Relaxed surfaces of Y2Zr2O7 (Fd-3m)

Miller indices refer to the conventional cell with roughly a = 10.6 Å. A slab's termination, or an adsorbate's site, needn't be the most stable one. Unless it was free, the lattice is the bulk crystal's, which may come from another functional.

A (211) slab (56 O, 16 Y and 16 Zr atoms), relaxed in RPBE with the first 32 atoms held:
88
Lattice="7.5171 0 0 0 18.413 0 0 0 23.98" pbc="T T F"
O 1.879 0.988 10.592
O 1.879 14.798 10.592
O 5.638 0.767 10.905
Zr 1.879 3.069 10.905
Y 5.638 3.069 10.905
O 5.638 5.37 10.905
Y 1.879 12.275 10.905
Zr 5.638 12.275 10.905
O 1.879 5.149 11.218
O 1.879 9.752 11.218
O 4.03 11.287 11.834
O 7.246 11.287 11.834
O 4.03 15.89 11.834
O 7.246 15.89 11.834
Y 0 0 11.99
Y 3.759 0 11.99
Zr 0 9.207 11.99
Zr 3.759 9.207 11.99
O 0.271 2.523 12.146
O 3.488 2.523 12.146
O 0.271 7.126 12.146
O 3.488 7.126 12.146
O 5.638 8.661 12.762
O 5.638 13.264 12.762
Zr 1.879 6.138 13.075
Y 5.638 6.138 13.075
O 1.879 13.043 13.075
Y 1.879 15.344 13.075
Zr 5.638 15.344 13.075
O 1.879 17.646 13.075
O 5.638 3.615 13.388
O 5.638 17.425 13.388
O 4.937 10.272 7.531
O 3.615 0.203 7.619
O 0.848 1.306 7.564
O 3.486 14.275 7.594
Zr 7.308 2.822 7.727
Y 3.688 12.259 7.819
O 5.656 6.83 8.388
O 1.693 16.195 8.433
O 5.789 2.149 8.528
Zr 5.569 8.772 8.626
O 1.995 11.275 8.74
Zr 2.048 18.243 8.714
O 1.857 6.986 8.926
Y 5.381 18.187 8.908
O 5.604 15.815 9.044
Y 1.917 9.167 9.107
O 0.345 3.916 9.313
Zr 3.492 15.323 9.33
O 3.581 3.779 9.705
Zr 0.05 15.612 9.749
O 0.005 17.647 9.704
O 7.208 8.954 9.826
Y 3.685 5.848 9.863
Y 0.077 6.088 9.926
O 3.999 12.977 9.868
O 3.556 17.422 9.906
O 4.084 8.841 9.962
O 7.037 13.306 9.996
O 3.279 5.107 13.984
O 0.326 9.572 14.018
O 7.314 0.991 14.074
O 0.241 5.436 14.112
Y 3.835 12.325 14.054
Y 7.444 12.565 14.117
Zr 3.808 2.801 14.231
O 3.45 9.459 14.154
O 3.764 0.766 14.276
O 7.34 14.634 14.275
Zr 7.251 3.09 14.65
O 4.104 14.497 14.667
O 1.845 2.599 14.936
Y 5.675 9.246 14.873
Y 1.623 0.226 15.072
O 5.616 11.427 15.054
O 5.754 7.138 15.24
Zr 5.807 0.17 15.266
Zr 1.811 9.641 15.354
O 5.452 2.218 15.547
O 2.031 16.264 15.452
O 1.897 11.583 15.592
Y 7.447 6.154 16.161
Zr 3.549 15.591 16.253
O 7.245 4.138 16.386
O 1.179 8.141 16.449
O 4.607 17.107 16.416
O 7.373 18.211 16.361

A (211) slab with H added as an adsorbate (1 H, 56 O, 16 Y and 16 Zr atoms, net moment 1 μB), relaxed in RPBE with the first 52 atoms held:
89
Lattice="7.5171 0 0 0 18.413 0 0 0 23.98" pbc="T T F"
O 0.848 1.306 6.314
O 4.937 10.272 6.281
O 3.486 14.275 6.344
O 3.615 0.203 6.369
Zr 7.308 2.822 6.477
Y 3.688 12.259 6.569
O 5.656 6.83 7.138
O 1.693 16.195 7.183
O 5.789 2.149 7.278
Zr 5.569 8.772 7.376
O 1.995 11.275 7.49
Zr 2.048 18.243 7.464
O 1.857 6.986 7.676
Y 5.381 18.187 7.658
O 5.604 15.815 7.794
Y 1.917 9.167 7.857
O 0.345 3.916 8.063
Zr 3.492 15.323 8.08
O 3.581 3.779 8.455
Zr 0.05 15.612 8.499
O 0.005 17.647 8.454
Y 3.685 5.848 8.613
O 7.208 8.954 8.576
O 3.999 12.977 8.618
Y 0.077 6.088 8.676
O 4.084 8.841 8.712
O 7.037 13.306 8.746
O 3.556 17.422 8.656
O 1.879 0.988 9.342
O 1.879 14.798 9.342
O 5.638 0.767 9.655
Zr 1.879 3.069 9.655
Y 5.638 3.069 9.655
O 5.638 5.37 9.655
Y 1.879 12.275 9.655
Zr 5.638 12.275 9.655
O 1.879 5.149 9.968
O 1.879 9.752 9.968
O 4.03 11.287 10.584
O 7.246 11.287 10.584
O 4.03 15.89 10.584
O 7.246 15.89 10.584
Y 0 0 10.74
Y 3.759 0 10.74
Zr 0 9.207 10.74
Zr 3.759 9.207 10.74
O 0.271 2.523 10.896
O 3.488 2.523 10.896
O 0.271 7.126 10.896
O 3.488 7.126 10.896
O 5.638 8.661 11.512
O 5.638 13.264 11.512
Y 1.746 15.354 11.579
Zr 1.938 5.998 11.738
O 1.966 13.026 11.71
Zr 5.631 15.445 11.817
O 1.8 17.603 11.785
Y 5.5 5.998 11.939
O 5.697 3.82 12.087
O 5.718 17.445 12.277
O 3.416 5.073 12.732
O 0.319 9.574 12.772
Y 3.879 12.429 12.815
Y 7.497 12.556 12.84
O 7.335 1.016 12.942
Zr 3.824 2.917 12.94
O 0.383 5.365 12.904
O 3.457 9.411 12.924
O 7.436 14.668 12.926
O 3.801 0.749 13.008
Zr 7.317 3.178 13.404
O 4.133 14.637 13.4
O 1.911 2.652 13.643
Y 5.675 9.249 13.606
Y 1.716 0.25 13.807
O 5.647 11.432 13.752
Zr 5.691 0.29 13.978
O 5.802 7.101 14.003
Zr 1.813 9.653 14.083
O 5.389 2.337 14.222
O 1.853 11.607 14.239
O 2.134 16.631 14.657
Y -0.001 6.202 14.905
Zr 3.753 15.786 15.034
O 7.279 4.135 15.135
O 1.188 8.149 15.206
O 7.44 0.155 15.311
O 4.967 17.259 15.275
H 7.353 17.977 16.072

A (211) slab (56 O, 16 Y and 16 Zr atoms), relaxed in RPBE with the first 52 atoms held:
88
Lattice="7.5171 0 0 0 18.413 0 0 0 23.98" pbc="T T F"
O 0.848 1.306 6.314
O 4.937 10.272 6.281
O 3.486 14.275 6.344
O 3.615 0.203 6.369
Zr 7.308 2.822 6.477
Y 3.688 12.259 6.569
O 5.656 6.83 7.138
O 1.693 16.195 7.183
O 5.789 2.149 7.278
Zr 5.569 8.772 7.376
O 1.995 11.275 7.49
Zr 2.048 18.243 7.464
O 1.857 6.986 7.676
Y 5.381 18.187 7.658
O 5.604 15.815 7.794
Y 1.917 9.167 7.857
O 0.345 3.916 8.063
Zr 3.492 15.323 8.08
O 3.581 3.779 8.455
Zr 0.05 15.612 8.499
O 0.005 17.647 8.454
Y 3.685 5.848 8.613
O 7.208 8.954 8.576
O 3.999 12.977 8.618
Y 0.077 6.088 8.676
O 4.084 8.841 8.712
O 7.037 13.306 8.746
O 3.556 17.422 8.656
O 1.879 0.988 9.342
O 1.879 14.798 9.342
O 5.638 0.767 9.655
Zr 1.879 3.069 9.655
Y 5.638 3.069 9.655
O 5.638 5.37 9.655
Y 1.879 12.275 9.655
Zr 5.638 12.275 9.655
O 1.879 5.149 9.968
O 1.879 9.752 9.968
O 4.03 11.287 10.584
O 7.246 11.287 10.584
O 4.03 15.89 10.584
O 7.246 15.89 10.584
Y 0 0 10.74
Y 3.759 0 10.74
Zr 0 9.207 10.74
Zr 3.759 9.207 10.74
O 0.271 2.523 10.896
O 3.488 2.523 10.896
O 0.271 7.126 10.896
O 3.488 7.126 10.896
O 5.638 8.661 11.512
O 5.638 13.264 11.512
O 1.981 13.001 11.726
Y 1.721 15.391 11.65
O 1.796 17.621 11.702
Zr 1.942 5.972 11.752
Zr 5.649 15.454 11.819
Y 5.47 5.95 11.97
O 5.68 3.781 12.103
O 5.744 17.36 12.404
O 3.413 5.072 12.732
O 7.323 1.013 12.847
O 0.33 9.586 12.766
Y 3.912 12.383 12.771
Y 7.5 12.532 12.823
O 0.367 5.355 12.894
O 3.459 9.446 12.913
O 7.435 14.624 12.919
O 3.774 0.745 12.97
Zr 3.834 2.797 12.971
Zr 7.305 3.137 13.404
O 4.259 14.536 13.499
Y 5.684 9.228 13.604
O 1.894 2.617 13.666
Y 1.642 0.223 13.788
O 5.657 11.41 13.77
O 5.795 7.091 14.015
Zr 5.848 0.214 14.143
Zr 1.815 9.658 14.091
O 2.074 16.338 14.128
O 5.44 2.272 14.264
O 1.85 11.603 14.313
Y 0.004 6.175 14.899
Zr 3.576 15.671 14.975
O 7.279 4.129 15.138
O 1.199 8.149 15.204
O 7.445 18.312 15.185
O 4.595 17.217 15.263
